Relaxed crystal structures

BiAl3Te6 (P-31m), relaxed in r2SCAN+rVV10:
{"group": "P-31m", "cell": {"a": 7.324, "c": 14.304}, "sites": [["Bi", "2c", "1/3", "2/3", 0], ["Te", "6k", 0.2948, 0, 0.1178], ["Al", "6k", 0.3394, 0, 0.2933], ["Te", "6k", 0.6688, 0, 0.3757]]}

BiAl2Te4 (P-4n2), relaxed in r2SCAN+rVV10:
{"group": "P-4n2", "cell": {"a": 8.396, "c": 13.987}, "sites": [["Bi", "4h", 0, 0.5, 0.3626], ["Al", "8i", 0.3813, 0.6335, 0.312], ["Te", "8i", 0.3268, 0.34, 0.3792], ["Te", "8i", 0.1699, 0.8387, 0.3751]]}

BiAlTe3 (P21/m), relaxed in r2SCAN+rVV10:
{"group": "P2_1/m", "cell": {"a": 12.516, "b": 4.281, "c": 7.315, "beta": 117.52}, "sites": [["Bi", "2e", 0.1481, 0.25, 1.0432], ["Al", "2e", 0.584, 0.25, 0.9327], ["Te", "2e", 0.017, 0.25, 0.2813], ["Te", "2e", 0.6636, 0.25, 0.6687], ["Te", "2e", 0.3463, 0.25, 0.8077]]}

BiAl3Te6 (C2/m), relaxed in r2SCAN+rVV10:
{"group": "C2/m", "cell": {"a": 7.317, "b": 12.674, "c": 14.554, "beta": 99.66}, "sites": [["Bi", "4g", 0, 0.3334, 0], ["Te", "4i", 0.7438, 0, 0.1181], ["Te", "8j", 0.1868, 0.1477, 0.1177], ["Al", "4i", 0.7609, 0, 0.2934], ["Al", "8j", 0.2661, 0.1684, 0.293], ["Te", "4i", 0.1252, 0, 0.375], ["Te", "8j", 0.1251, 0.3332, 0.3757]]}

BiSi3Te6 (C2/m), relaxed in r2SCAN+rVV10:
{"group": "C2/m", "cell": {"a": 7.589, "b": 12.48, "c": 14.057, "beta": 91.56}, "sites": [["Bi", "4g", 0, 0.3347, 0], ["Si", "4i", 0.0026, 0, 0.082], ["Te", "4i", 0.3192, 0, 0.1425], ["Te", "8j", 0.8416, 0.1648, 0.1386], ["Si", "8j", 0.1409, 0.349, 0.4716], ["Te", "4i", 0.307, 0, 0.6424], ["Te", "8j", 0.8354, 0.1752, 0.6186]]}

BiAl2Te4 (P4/nnc), relaxed in r2SCAN+rVV10:
{"group": "P4/nnc", "origin": 2, "cell": {"a": 8.326, "c": 13.478}, "sites": [["Bi", "4e", 0.25, 0.25, 0.1327], ["Al", "4c", 0.25, 0.75, 0.75], ["Al", "4d", 0.25, 0.75, 0], ["Te", "16k", 0.0706, 0.5853, 0.1254]]}
